Relaxed point defects in Ca2Sn2O5Cl2 (I4/mmm)

Each is one defect in a periodic cell, named by the atoms that it adds and removes. Nearby atoms may have rearranged, and its site needn't be the most stable one. Unless it was free, the lattice is the bulk crystal's, which may come from another functional.

Cl in place of one Ca atom (Ca17Cl19O45Sn18, charge +1), loosely relaxed in r2SCAN+rVV10:
99
Lattice="11.5494 0 0 0 11.5494 0 5.7747 5.7747 12.2502" pbc="T T T"
O 3.854 3.808 0.027
O 7.734 3.867 0.029
O 3.846 7.716 0.027
O 7.681 7.666 0.029
Sn 11.547 3.857 1.885
Sn 11.546 7.701 1.886
Sn 3.851 11.553 1.885
Sn 7.696 11.552 1.886
Sn 11.546 11.552 1.887
Sn 3.84 3.846 1.955
Sn 7.703 3.85 1.957
Sn 3.842 7.711 1.956
Sn 7.702 7.706 1.958
O 11.546 1.934 2.54
O 11.546 9.623 2.544
O 1.928 11.553 2.54
O 9.616 11.553 2.545
O 3.845 1.918 2.591
O 7.699 1.92 2.585
O 1.912 3.851 2.589
O 5.772 3.851 2.592
O 9.632 3.852 2.591
O 3.844 5.778 2.589
O 7.698 5.778 2.604
O 11.547 5.779 2.569
O 1.913 7.706 2.586
O 5.771 7.704 2.599
O 9.63 7.704 2.591
O 3.845 9.639 2.592
O 7.698 9.636 2.588
O 5.773 11.553 2.568
Ca 1.9 1.905 4.006
Ca 5.772 1.912 4.003
Ca 9.644 1.906 4.006
Ca 1.907 5.777 4.002
Ca 5.77 5.776 4.016
Ca 9.638 5.777 4.008
Ca 5.771 9.642 4.006
Ca 9.643 9.649 4.008
Ca 1.9 9.65 4.007
Cl 11.546 11.554 5.021
Cl 3.843 3.85 5.081
Cl 7.698 3.846 5.083
Cl 11.547 3.846 5.098
Cl 3.841 7.703 5.082
Cl 7.699 7.707 5.085
Cl 11.547 7.711 5.099
Cl 3.84 11.553 5.098
Cl 7.704 11.553 5.098
Cl 5.774 5.774 7.121
Cl 9.62 5.774 7.117
Cl 13.478 5.774 7.118
Cl 5.774 9.619 7.117
Cl 5.774 13.479 7.117
Cl 9.613 9.613 7.209
Cl 13.489 9.611 7.204
Cl 9.613 13.486 7.207
Cl 13.489 13.489 7.2
Ca 11.551 3.815 8.094
Ca 3.851 3.852 8.149
Ca 11.551 7.739 8.099
Ca 7.736 11.552 8.099
Ca 15.363 11.552 8.093
Ca 7.695 3.853 8.151
Ca 3.852 7.696 8.151
Ca 7.694 7.695 8.152
O 7.715 5.774 9.623
O 11.552 5.776 9.564
O 15.384 5.774 9.618
O 5.773 7.716 9.622
O 9.66 7.692 9.615
O 13.441 7.693 9.622
O 7.691 9.659 9.616
O 15.407 9.663 9.616
O 5.776 11.552 9.563
Cl 11.553 11.553 9.637
O 7.691 13.443 9.62
O 15.406 13.437 9.617
O 5.772 15.384 9.618
O 9.662 15.408 9.614
O 13.44 15.406 9.619
O 11.552 9.647 9.791
O 9.644 11.552 9.795
O 13.447 11.552 9.78
O 11.553 13.451 9.785
Sn 5.773 5.774 10.292
Sn 9.648 5.776 10.291
Sn 13.454 5.775 10.292
Sn 5.775 9.648 10.292
Sn 5.774 13.454 10.292
Sn 9.514 9.515 10.383
Sn 13.586 9.516 10.386
Sn 9.515 13.588 10.384
Sn 13.588 13.588 10.391
O 5.764 5.779 12.21
O 9.683 5.757 12.209
O 13.432 5.758 12.209
O 5.79 9.695 12.209
O 17.296 13.439 12.21

Cl in place of one Ca atom (Ca17Cl19O45Sn18, charge -1), loosely relaxed in r2SCAN+rVV10:
99
Lattice="11.5494 0 0 0 11.5494 0 5.7747 5.7747 12.2502" pbc="T T T"
O 8.007 3.546 0.04
O 0.046 3.896 0.002
O 0.045 7.647 0.002
O 8.014 8 0.04
O 0.055 11.546 0.023
Sn 7.721 3.818 1.913
Sn 3.797 3.864 1.896
Sn 11.533 3.852 1.919
Sn 3.798 7.685 1.899
Sn 7.722 7.73 1.912
Sn 11.533 7.695 1.92
Sn 3.823 11.549 1.89
Sn 7.688 11.549 1.909
Sn 11.535 11.548 1.944
O 3.822 1.933 2.546
O 5.754 3.848 2.479
O 7.7 5.774 2.497
O 5.755 7.701 2.478
O 3.823 9.615 2.547
O 7.684 1.908 2.638
O 11.538 1.929 2.588
O 9.626 3.842 2.648
O 1.898 3.852 2.628
O 3.82 5.774 2.606
O 11.529 5.774 2.602
O 1.898 7.698 2.629
O 7.685 9.64 2.638
O 11.539 9.619 2.589
O 1.92 11.548 2.596
O 5.746 11.548 2.562
O 9.606 11.549 2.59
O 9.626 7.707 2.65
Ca 5.76 5.774 3.929
Ca 1.904 1.918 4.031
Ca 5.744 1.928 3.98
Ca 9.612 5.774 4.023
Ca 13.451 5.775 4.045
Ca 1.904 9.63 4.033
Ca 5.745 9.618 3.98
Ca 9.622 1.918 4.054
Ca 9.622 9.632 4.055
Cl 7.605 3.91 5.016
Cl 7.607 7.639 5.017
Cl 3.861 3.843 5.067
Cl 11.563 3.851 5.118
Cl 3.863 7.704 5.066
Cl 11.562 7.7 5.119
Cl 3.838 11.548 5.076
Cl 7.656 11.549 5.094
Cl 11.532 11.548 5.052
Cl 5.753 5.77 7.141
Cl 9.615 5.769 7.118
Cl 13.491 5.771 7.136
Cl 9.462 9.434 7.052
Cl 5.762 9.617 7.13
Cl 5.762 13.474 7.13
Cl 9.451 13.667 7.051
Cl 13.503 9.604 7.21
Cl 13.499 13.483 7.21
Ca 7.706 11.548 8.088
Ca 7.667 7.686 8.188
Ca 15.421 7.702 8.239
Ca 7.666 15.407 8.191
Ca 15.419 15.39 8.24
Ca 11.567 7.746 8.265
Ca 15.307 11.547 8.309
Ca 11.566 15.343 8.267
Cl 11.21 11.55 8.381
O 9.863 11.549 9.452
O 7.686 5.771 9.622
O 11.542 5.771 9.648
O 9.537 7.671 9.613
O 13.535 7.668 9.622
O 7.754 9.76 9.648
O 5.755 11.546 9.603
O 9.536 15.424 9.616
O 13.533 15.423 9.622
O 15.448 5.772 9.676
O 5.844 7.721 9.685
O 15.433 9.577 9.652
O 7.753 13.334 9.651
O 15.431 13.515 9.653
O 5.842 15.372 9.687
O 13.661 11.546 10.023
O 11.559 9.304 10.077
O 11.556 13.79 10.086
Sn 9.612 5.773 10.295
Sn 13.491 5.771 10.323
Sn 5.8 9.649 10.331
Sn 5.798 13.444 10.332
Sn 5.8 5.773 10.353
Sn 9.625 9.537 10.364
Sn 13.521 9.588 10.397
Sn 13.518 13.504 10.398
Sn 9.621 13.56 10.369
O 9.585 5.779 12.218
O 13.42 5.771 12.243
O 9.337 9.819 12.242
O 9.333 13.276 12.246

Cl in place of one Ca atom (Ca17Cl19O45Sn18, charge -3), relaxed in r2SCAN+rVV10:
99
Lattice="11.5494 0 0 0 11.5494 0 5.7747 5.7747 12.2502" pbc="T T T"
O 0.009 0.004 0.005
O 3.686 3.347 0.002
O 0.004 7.441 0.003
O 8.5 8.042 0.015
O 3.057 8.061 0.015
Sn 3.799 7.776 1.769
Sn 7.73 7.774 1.761
Sn 3.819 3.819 1.856
Sn 7.712 3.819 1.854
Sn 11.541 3.857 1.885
Sn 11.54 7.711 1.897
Sn 3.848 11.562 1.877
Sn 7.683 11.561 1.878
Sn 11.54 11.567 1.927
O 7.697 5.806 2.35
O 5.765 3.849 2.44
O 3.831 5.807 2.353
O 5.766 7.752 2.415
O 1.925 11.565 2.549
O 9.606 11.565 2.547
O 3.839 1.916 2.62
O 7.689 1.916 2.618
O 11.539 1.944 2.586
O 1.913 3.855 2.578
O 9.618 3.856 2.574
O 11.541 5.772 2.576
O 3.834 9.647 2.586
O 7.696 9.644 2.581
O 11.539 9.637 2.564
O 5.765 11.564 2.553
O 1.903 7.721 2.653
O 9.629 7.719 2.652
Ca 5.765 5.829 3.773
Ca 9.589 5.8 3.947
Ca 1.928 1.922 4.021
Ca 5.765 1.93 3.997
Ca 9.602 1.924 4.018
Ca 1.942 5.8 3.951
Ca 1.92 9.637 4.024
Ca 5.766 9.615 3.958
Ca 9.609 9.635 4.021
Cl 3.947 4.001 4.911
Cl 7.584 4.001 4.908
Cl 3.903 7.659 5.032
Cl 7.63 7.659 5.033
Cl 3.889 11.488 5.044
Cl 7.642 11.487 5.039
Cl 11.539 11.562 5.021
Cl 11.54 3.888 5.058
Cl 11.541 7.703 5.127
Cl 9.285 13.628 6.84
Cl 13.8 13.629 6.844
Cl 9.577 5.749 7.09
Cl 13.516 5.749 7.088
Cl 5.771 9.592 7.15
Cl 5.769 13.481 7.097
Cl 5.772 5.727 7.194
Cl 9.568 9.619 7.176
Cl 13.519 9.618 7.176
Ca 11.547 3.828 8.033
Ca 7.701 7.663 8.224
Ca 15.388 7.663 8.224
Ca 11.543 7.8 8.232
Ca 7.714 15.328 8.29
Ca 15.379 15.33 8.288
Ca 7.805 11.58 8.364
Ca 15.288 11.577 8.356
Cl 11.541 12.771 8.684
O 11.546 5.779 9.513
O 5.772 7.629 9.648
O 9.604 7.64 9.615
O 13.485 7.64 9.612
O 7.683 9.528 9.629
O 15.408 9.526 9.629
O 5.77 11.516 9.637
O 9.783 15.3 9.627
O 13.312 15.3 9.627
O 7.728 5.692 9.69
O 15.364 5.694 9.69
O 7.713 13.51 9.663
O 15.379 13.51 9.659
O 5.771 15.377 9.693
O 11.544 9.513 9.833
O 9.322 11.513 10.184
O 13.77 11.511 10.169
Sn 5.771 5.733 10.332
Sn 9.67 5.708 10.287
Sn 13.422 5.708 10.286
Sn 5.771 9.585 10.29
Sn 5.771 13.438 10.341
Sn 9.62 9.562 10.367
Sn 13.469 9.562 10.363
Sn 9.742 13.444 10.555
Sn 13.359 13.442 10.553
O 11.553 13.472 11.515
O 13.614 9.126 12.249
O 5.765 9.524 12.22
O 9.769 17.243 12.213
O 13.349 17.238 12.212

Cl in place of one Ca atom (Ca17Cl19O45Sn18, charge -2, atomic moments summing to 0.8 μB), loosely relaxed in r2SCAN+rVV10:
99
Lattice="11.5494 0 0 0 11.5494 0 5.7747 5.7747 12.2502" pbc="T T T"
O 3.658 3.402 0.009
O 0.011 7.512 0.001
O 3.171 8.084 0.047
O 11.543 11.494 0.005
O 8.405 8.019 0.052
Sn 3.771 7.759 1.848
Sn 3.818 3.813 1.874
Sn 7.722 3.825 1.864
Sn 11.546 3.849 1.889
Sn 11.545 7.709 1.908
Sn 7.765 7.753 1.85
Sn 3.849 11.55 1.882
Sn 7.692 11.546 1.881
Sn 11.545 11.556 1.926
O 5.771 3.853 2.448
O 3.823 5.795 2.406
O 7.715 5.796 2.423
O 5.767 7.734 2.369
O 3.849 1.907 2.617
O 7.691 1.913 2.586
O 11.543 1.933 2.585
O 1.913 3.844 2.599
O 9.626 3.848 2.594
O 11.546 5.769 2.573
O 3.831 9.641 2.62
O 7.708 9.636 2.612
O 11.544 9.631 2.582
O 5.771 11.546 2.556
O 1.929 11.556 2.555
O 9.61 11.555 2.554
O 1.89 7.715 2.682
O 9.649 7.715 2.681
Ca 5.769 5.81 3.806
Ca 1.93 1.913 4.028
Ca 5.774 1.923 3.987
Ca 9.605 1.916 4.01
Ca 1.929 5.778 3.983
Ca 9.611 5.778 3.984
Ca 5.769 9.616 3.973
Ca 1.911 9.647 4.054
Ca 9.629 9.646 4.053
Cl 3.943 3.964 4.948
Cl 7.59 3.965 4.944
Cl 3.908 7.654 5.024
Cl 7.63 7.659 5.025
Cl 7.647 11.503 5.049
Cl 11.542 11.563 5.04
Cl 11.546 3.883 5.069
Cl 11.543 7.698 5.147
Cl 3.888 11.504 5.066
Cl 9.339 13.606 6.862
Cl 13.72 13.596 6.914
Cl 9.579 5.76 7.093
Cl 13.514 5.757 7.097
Cl 5.773 9.594 7.133
Cl 5.773 13.476 7.095
Cl 5.77 5.75 7.17
Cl 9.568 9.623 7.182
Cl 13.516 9.612 7.175
Ca 11.543 3.862 8.04
Ca 7.698 7.665 8.227
Ca 15.383 7.671 8.227
Ca 11.54 7.81 8.243
Ca 7.702 15.37 8.228
Ca 15.396 15.364 8.224
Ca 7.759 11.544 8.319
Ca 15.343 11.558 8.276
Cl 11.447 12.754 8.775
O 11.547 5.774 9.525
O 9.608 7.647 9.623
O 13.48 7.658 9.631
O 7.666 9.517 9.62
O 15.414 9.546 9.613
O 7.685 13.535 9.61
O 15.424 13.532 9.621
O 9.767 15.308 9.624
O 13.317 15.294 9.621
O 7.724 5.7 9.68
O 15.358 5.69 9.676
O 5.756 7.629 9.651
O 5.777 11.531 9.652
O 5.775 15.389 9.659
O 11.533 9.54 9.848
O 13.761 11.544 9.999
O 9.243 11.514 10.16
Sn 5.767 5.735 10.333
Sn 9.66 5.719 10.294
Sn 13.427 5.722 10.289
Sn 5.764 9.588 10.302
Sn 13.473 9.6 10.33
Sn 5.78 13.459 10.336
Sn 9.599 9.568 10.371
Sn 9.569 13.459 10.496
Sn 13.54 13.459 10.494
O 11.563 13.285 11.175
O 13.68 9.312 12.231
O 5.773 9.526 12.226
O 9.766 17.22 12.217
O 13.352 17.207 12.213

Cl in place of one Sn atom (Ca18Cl19O45Sn17, charge +1), loosely relaxed in r2SCAN+rVV10:
99
Lattice="11.5494 0 0 0 11.5494 0 5.7747 5.7747 12.2502" pbc="T T T"
O 11.559 11.505 0.605
Sn 3.839 3.842 1.907
Sn 7.704 3.843 1.911
Sn 11.548 3.853 1.904
Sn 3.838 7.712 1.905
Sn 7.706 7.713 1.908
Sn 11.548 7.676 1.894
Sn 3.866 11.546 1.897
Sn 7.69 11.547 1.902
Cl 11.558 11.497 2.078
O 11.553 1.909 2.545
O 11.551 9.677 2.543
O 1.88 11.534 2.536
O 9.649 11.531 2.548
O 3.824 1.908 2.585
O 7.713 1.914 2.591
O 1.92 3.844 2.591
O 5.77 3.838 2.566
O 9.627 3.843 2.591
O 3.832 5.781 2.563
O 7.709 5.781 2.566
O 11.548 5.771 2.596
O 1.905 7.725 2.591
O 5.77 7.714 2.561
O 9.642 7.726 2.591
O 3.829 9.637 2.594
O 7.707 9.632 2.6
O 5.775 11.548 2.598
Ca 1.894 1.911 3.984
Ca 5.771 1.927 4.012
Ca 9.652 1.904 3.978
Ca 1.922 5.771 4.015
Ca 5.77 5.777 3.961
Ca 9.622 5.771 4.015
Ca 1.916 9.638 4.017
Ca 5.771 9.621 4.016
Ca 9.628 9.645 4.01
Cl 11.549 3.846 5.102
Cl 3.865 3.87 5.099
Cl 7.677 3.871 5.1
Cl 3.863 7.681 5.097
Cl 7.679 7.68 5.1
Cl 11.548 7.72 5.084
Cl 11.553 11.547 5.147
Cl 3.831 11.551 5.086
Cl 7.706 11.552 5.097
Cl 9.606 5.779 7.148
Cl 9.623 9.615 7.146
Cl 13.484 9.615 7.147
Cl 5.775 13.491 7.147
Cl 9.624 13.474 7.141
Cl 13.483 13.475 7.143
Cl 13.503 5.78 7.154
Cl 5.775 9.596 7.154
Cl 5.777 5.78 7.281
Ca 7.737 7.733 8.224
Ca 11.553 7.707 8.219
Ca 15.371 7.732 8.23
Ca 7.713 11.547 8.212
Ca 11.553 11.549 8.234
Ca 15.391 11.547 8.215
Ca 7.74 15.363 8.208
Ca 11.553 15.386 8.208
Ca 15.368 15.364 8.213
O 11.554 5.77 9.607
O 7.698 9.623 9.65
O 5.778 11.549 9.608
O 7.699 13.475 9.642
O 15.408 13.476 9.646
O 9.628 15.402 9.641
O 13.48 15.402 9.643
O 7.713 5.769 9.714
O 15.397 5.771 9.726
O 5.781 7.705 9.736
O 9.627 7.692 9.652
O 13.48 7.691 9.655
O 11.553 9.619 9.657
O 15.408 9.622 9.654
O 9.625 11.548 9.657
O 13.482 11.548 9.659
O 11.554 13.477 9.659
O 5.781 15.39 9.703
Sn 5.782 5.769 10.172
Sn 9.664 5.77 10.325
Sn 13.442 5.769 10.332
Sn 9.628 9.623 10.327
Sn 13.477 9.623 10.331
Sn 5.779 9.66 10.335
Sn 5.779 13.44 10.323
Sn 9.627 13.474 10.325
Sn 13.479 13.474 10.328
O 9.585 9.579 12.242
O 13.511 9.579 12.246
O 5.778 9.754 12.243
O 5.777 13.468 12.234
O 9.564 13.527 12.24
O 13.525 13.519 12.243
O 9.689 17.311 12.236
O 13.394 17.311 12.241

Cl in place of one Sn atom (Ca18Cl19O45Sn17, charge +3), loosely relaxed in r2SCAN+rVV10:
99
Lattice="11.5494 0 0 0 11.5494 0 5.7747 5.7747 12.2502" pbc="T T T"
O 3.874 3.68 0.006
O 7.622 3.882 0.024
O 0.042 4.311 0.029
O 7.848 7.63 0.002
O 7.27 11.482 0.023
O 0.476 11.073 0.247
Cl 11.902 11.2 1.723
Sn 11.559 7.526 1.813
Sn 4.03 11.547 1.813
Sn 3.837 3.83 1.911
Sn 7.661 3.897 1.934
Sn 11.514 3.865 1.904
Sn 3.813 7.744 1.898
Sn 7.727 7.719 1.907
Sn 7.696 11.593 1.899
O 11.645 9.804 2.279
O 1.749 11.464 2.271
O 3.81 5.804 2.545
O 5.752 7.748 2.543
O 3.755 1.839 2.568
O 7.675 1.975 2.586
O 11.569 2.03 2.586
O 1.932 3.87 2.588
O 5.73 3.858 2.625
O 9.582 3.886 2.586
O 7.698 5.826 2.624
O 1.86 7.762 2.592
O 9.715 7.8 2.566
O 7.689 9.624 2.583
O 3.796 9.696 2.592
O 9.53 11.536 2.586
O 11.545 5.735 2.669
O 5.825 11.564 2.662
Ca 9.661 1.895 3.987
Ca 13.395 1.958 4.039
Ca 5.754 5.804 4.032
Ca 9.597 9.709 4.038
Ca 5.77 1.947 4.087
Ca 1.928 5.777 4.085
Ca 9.61 5.79 4.091
Ca 1.975 9.583 4.146
Ca 5.784 9.632 4.079
Cl 11.612 11.492 5.044
Cl 3.833 3.859 5.088
Cl 7.676 3.879 5.118
Cl 3.851 7.703 5.067
Cl 7.695 7.723 5.087
Cl 11.55 7.787 5.057
Cl 3.77 11.553 5.053
Cl 11.552 3.892 5.159
Cl 7.659 11.551 5.157
Cl 9.611 5.806 7.144
Cl 9.628 9.624 7.147
Cl 9.652 13.444 7.118
Cl 5.744 13.485 7.141
Cl 13.474 13.467 7.146
Cl 5.735 5.817 7.24
Cl 13.537 5.804 7.188
Cl 5.743 9.56 7.19
Cl 13.51 9.588 7.169
Ca 7.707 7.713 8.237
Ca 11.562 7.704 8.201
Ca 7.71 11.531 8.175
Ca 11.552 11.54 8.199
Ca 15.389 11.531 8.199
Ca 7.717 15.376 8.158
Ca 11.562 15.382 8.172
Ca 15.385 15.387 8.228
Ca 15.404 7.694 8.327
O 11.553 5.763 9.604
O 9.631 7.69 9.65
O 5.78 11.542 9.606
O 7.704 13.463 9.61
O 15.404 13.464 9.647
O 9.63 15.39 9.609
O 7.71 5.757 9.667
O 13.48 7.683 9.716
O 7.695 9.619 9.676
O 11.552 9.618 9.652
O 15.411 9.615 9.722
O 9.627 11.54 9.68
O 13.476 11.539 9.65
O 11.553 13.468 9.678
O 5.788 15.384 9.664
O 13.479 15.397 9.67
O 15.419 5.752 9.881
O 5.794 7.679 9.894
Sn 5.826 5.717 10.329
Sn 9.655 5.759 10.296
Sn 9.631 9.612 10.347
Sn 5.785 13.439 10.298
Sn 9.617 13.478 10.325
Sn 13.483 13.462 10.342
Sn 13.43 5.756 10.387
Sn 13.464 9.627 10.366
Sn 5.786 9.669 10.398
O 9.518 13.558 12.239
O 5.829 13.691 12.206
O 9.424 17.245 12.206

Cl in place of one Sn atom (Ca18Cl19O45Sn17, charge -1), loosely relaxed in r2SCAN+rVV10:
99
Lattice="11.5494 0 0 0 11.5494 0 5.7747 5.7747 12.2502" pbc="T T T"
O 3.984 3.898 0.001
O 11.504 4.27 0.008
O 3.859 7.615 0.018
O 4.263 11.52 0.003
O 11.202 0.641 0.064
O 11.483 7.903 0.058
Cl 11.055 11.048 1.367
Sn 7.602 11.498 1.798
Sn 3.898 3.84 1.922
Sn 7.71 3.812 1.885
Sn 11.567 3.847 1.898
Sn 3.88 7.666 1.941
Sn 7.706 7.674 1.896
Sn 3.853 11.518 1.899
Sn 11.542 7.641 1.97
O 9.753 11.543 2.197
O 7.774 1.822 2.511
O 1.984 3.903 2.542
O 3.915 1.93 2.558
O 5.827 3.794 2.613
O 9.589 3.879 2.556
O 7.661 5.747 2.551
O 3.935 5.759 2.624
O 1.945 7.649 2.592
O 9.585 7.623 2.613
O 5.82 7.702 2.617
O 3.918 9.561 2.59
O 7.771 9.636 2.565
O 2.041 11.485 2.581
O 5.767 11.514 2.611
O 11.547 2.058 2.652
O 11.55 5.745 2.667
O 11.464 9.487 2.751
Ca 1.864 1.811 3.806
Ca 9.745 1.906 3.892
Ca 1.889 9.696 3.901
Ca 5.79 1.892 4.006
Ca 1.955 5.739 4.029
Ca 5.813 5.747 4.025
Ca 9.597 5.72 4.018
Ca 5.784 9.604 4.026
Ca 9.647 9.548 4.075
Cl 7.793 11.541 5.016
Cl 3.883 3.835 5.125
Cl 7.708 3.805 5.089
Cl 3.882 7.687 5.138
Cl 7.69 7.682 5.122
Cl 11.49 11.54 5.141
Cl 11.52 3.889 5.206
Cl 11.514 7.63 5.195
Cl 3.93 11.54 5.174
Cl 13.475 9.63 7.136
Cl 13.481 13.464 7.149
Cl 5.814 5.767 7.22
Cl 9.508 5.768 7.226
Cl 13.502 5.775 7.153
Cl 5.82 9.629 7.175
Cl 9.559 9.611 7.178
Cl 5.815 13.499 7.191
Cl 9.555 13.485 7.198
Ca 11.516 7.705 8.189
Ca 15.389 7.725 8.209
Ca 11.525 11.565 8.182
Ca 15.39 11.564 8.214
Ca 11.51 15.387 8.183
Ca 15.402 15.389 8.225
Ca 7.676 7.7 8.32
Ca 7.686 11.565 8.278
Ca 7.664 15.415 8.344
O 11.525 5.774 9.574
O 15.371 5.786 9.609
O 13.448 7.708 9.616
O 11.53 9.634 9.6
O 15.381 9.638 9.647
O 13.451 11.557 9.637
O 11.525 13.481 9.634
O 13.454 15.394 9.595
O 5.738 7.726 9.699
O 9.615 7.702 9.689
O 7.681 9.631 9.722
O 5.754 11.566 9.651
O 9.612 11.556 9.651
O 7.67 13.482 9.734
O 15.39 13.478 9.667
O 9.603 15.406 9.699
O 5.733 15.428 9.78
O 7.654 5.791 9.858
Sn 13.436 5.776 10.25
Sn 9.629 9.638 10.342
Sn 13.446 9.631 10.299
Sn 13.45 13.485 10.303
Sn 5.685 5.816 10.416
Sn 9.639 5.78 10.373
Sn 5.742 9.653 10.377
Sn 5.742 13.463 10.4
Sn 9.62 13.472 10.353
O 13.408 9.501 12.214
O 13.406 13.452 12.224
O 13.56 17.135 12.154

Cl in place of one Sn atom (Ca18Cl19O45Sn17, charge -3), loosely relaxed in r2SCAN+rVV10:
99
Lattice="11.5494 0 0 0 11.5494 0 5.7747 5.7747 12.2502" pbc="T T T"
O 11.495 4.045 0.011
O 11.532 7.548 0.023
Cl 10.841 11.587 0.987
Sn 3.872 3.878 1.889
Sn 7.656 3.867 1.906
Sn 11.532 3.869 1.94
Sn 3.868 7.661 1.896
Sn 7.654 7.67 1.913
Sn 3.822 11.544 1.881
Sn 7.599 11.543 1.907
Sn 11.533 7.667 1.955
O 3.903 1.971 2.51
O 7.615 1.951 2.546
O 1.967 3.93 2.514
O 1.967 7.609 2.534
O 3.9 9.568 2.517
O 5.765 3.879 2.63
O 9.549 3.911 2.554
O 3.9 5.768 2.629
O 7.635 5.767 2.628
O 9.548 7.624 2.558
O 5.762 7.66 2.634
O 7.612 9.585 2.551
O 9.436 11.536 2.617
O 11.525 5.766 2.676
O 2.067 11.544 2.686
O 5.72 11.544 2.655
O 11.533 2.148 2.812
O 11.529 9.398 2.811
Ca 1.867 1.847 3.855
Ca 9.663 1.866 3.88
Ca 1.863 9.694 3.86
Ca 9.661 9.668 3.885
Ca 5.739 1.927 3.994
Ca 1.935 5.765 4.005
Ca 9.594 5.766 4.027
Ca 5.737 9.613 3.999
Ca 5.762 5.768 4.054
Cl 3.841 3.837 5.137
Cl 7.674 3.837 5.147
Cl 3.843 7.7 5.145
Cl 7.673 7.696 5.151
Cl 11.527 11.548 5.208
Cl 3.911 11.553 5.226
Cl 7.648 11.55 5.169
Cl 11.568 3.943 5.267
Cl 11.566 7.589 5.266
Cl 5.751 5.761 7.21
Cl 9.571 5.765 7.177
Cl 13.573 5.761 7.238
Cl 5.779 9.592 7.194
Cl 9.591 9.599 7.166
Cl 13.51 9.597 7.185
Cl 5.774 13.505 7.207
Cl 9.59 13.485 7.171
Cl 13.514 13.493 7.195
Ca 7.71 7.709 8.227
Ca 11.55 7.686 8.19
Ca 7.693 11.543 8.212
Ca 11.557 11.544 8.152
Ca 15.401 11.544 8.218
Ca 7.708 15.379 8.236
Ca 11.55 15.394 8.196
Ca 15.407 7.698 8.27
Ca 15.412 15.394 8.291
O 7.739 5.771 9.571
O 11.545 5.766 9.577
O 11.556 9.622 9.592
O 5.773 11.542 9.624
O 9.637 11.543 9.592
O 13.471 11.543 9.624
O 11.555 13.463 9.605
O 5.784 7.715 9.653
O 9.633 7.704 9.669
O 13.471 7.691 9.675
O 7.705 9.632 9.688
O 15.397 9.621 9.687
O 7.703 13.451 9.684
O 15.4 13.464 9.697
O 5.789 15.381 9.697
O 9.627 15.379 9.674
O 13.475 15.392 9.685
O 15.418 5.773 9.769
Sn 5.829 5.778 10.332
Sn 9.636 5.768 10.327
Sn 13.446 5.769 10.348
Sn 9.649 9.636 10.307
Sn 13.458 9.628 10.317
Sn 9.644 13.448 10.312
Sn 13.459 13.455 10.326
Sn 5.777 9.633 10.358
Sn 5.779 13.447 10.365
O 6.499 5.895 12.144
O 13.349 9.686 12.228
O 9.758 9.757 12.215
O 9.729 13.323 12.221
O 13.348 13.37 12.236
O 9.913 17.306 12.221
O 13.182 17.316 12.24

Cl in place of one Sn atom (Ca18Cl19O45Sn17, charge +2, atomic moments summing to 0.9 μB), loosely relaxed in r2SCAN+rVV10:
99
Lattice="11.5494 0 0 0 11.5494 0 5.7747 5.7747 12.2502" pbc="T T T"
O 3.847 3.677 0.011
O 7.649 3.861 0.03
O 0.029 4.261 0.028
O 7.854 7.662 0.008
O 7.304 11.502 0.027
O 0.512 11.036 0.222
Cl 11.92 11.183 1.693
Sn 11.561 7.526 1.811
Sn 4.031 11.543 1.811
Sn 3.809 3.826 1.918
Sn 7.66 3.894 1.943
Sn 11.489 3.853 1.908
Sn 3.815 7.738 1.898
Sn 7.726 7.744 1.914
Sn 7.706 11.612 1.907
O 11.651 9.798 2.258
O 1.756 11.457 2.253
O 3.787 5.798 2.54
O 5.754 7.765 2.539
O 3.748 1.83 2.568
O 7.668 1.977 2.613
O 11.53 1.988 2.577
O 1.896 3.816 2.6
O 5.717 3.859 2.611
O 9.576 3.888 2.612
O 7.695 5.836 2.611
O 1.858 7.766 2.587
O 9.722 7.804 2.566
O 3.788 9.696 2.587
O 7.736 9.655 2.597
O 9.569 11.577 2.578
O 11.547 5.732 2.657
O 5.825 11.559 2.655
Ca 9.624 1.928 4.027
Ca 13.397 1.938 4.049
Ca 5.743 5.813 3.985
Ca 9.617 9.709 4.042
Ca 5.759 1.949 4.069
Ca 1.922 5.768 4.056
Ca 9.605 5.798 4.072
Ca 1.98 9.575 4.14
Ca 5.789 9.634 4.053
Cl 11.553 7.784 5.048
Cl 3.77 11.547 5.049
Cl 11.617 11.487 5.04
Cl 3.821 3.857 5.076
Cl 7.659 3.894 5.118
Cl 3.852 7.699 5.055
Cl 7.696 7.732 5.075
Cl 11.55 3.885 5.151
Cl 7.668 11.552 5.151
Cl 9.615 5.809 7.135
Cl 9.632 9.629 7.145
Cl 9.654 13.443 7.118
Cl 5.742 13.482 7.133
Cl 13.471 13.466 7.143
Cl 5.732 5.82 7.238
Cl 13.532 5.804 7.178
Cl 5.745 9.564 7.181
Cl 13.508 9.591 7.166
Ca 11.563 7.71 8.242
Ca 7.714 11.532 8.216
Ca 15.387 11.533 8.239
Ca 7.723 15.372 8.18
Ca 11.563 15.382 8.214
Ca 7.712 7.719 8.259
Ca 15.4 7.697 8.348
Ca 11.556 11.542 8.258
Ca 15.381 15.388 8.254
O 11.555 5.766 9.612
O 5.779 11.542 9.613
O 7.703 13.467 9.61
O 15.405 13.471 9.647
O 9.627 15.393 9.608
O 7.712 5.757 9.654
O 9.627 7.692 9.651
O 13.483 7.683 9.715
O 7.694 9.618 9.674
O 11.553 9.616 9.67
O 15.413 9.613 9.718
O 9.625 11.541 9.687
O 13.482 11.542 9.668
O 11.555 13.474 9.686
O 5.79 15.385 9.653
O 13.481 15.402 9.672
O 15.419 5.753 9.872
O 5.796 7.679 9.879
Sn 5.826 5.722 10.295
Sn 9.655 5.761 10.287
Sn 9.628 9.614 10.347
Sn 5.786 13.442 10.289
Sn 9.617 13.48 10.32
Sn 13.484 13.468 10.343
Sn 13.434 5.76 10.384
Sn 13.469 9.626 10.367
Sn 5.786 9.665 10.387
O 9.519 13.559 12.238
O 5.829 13.676 12.201
O 9.438 17.247 12.201
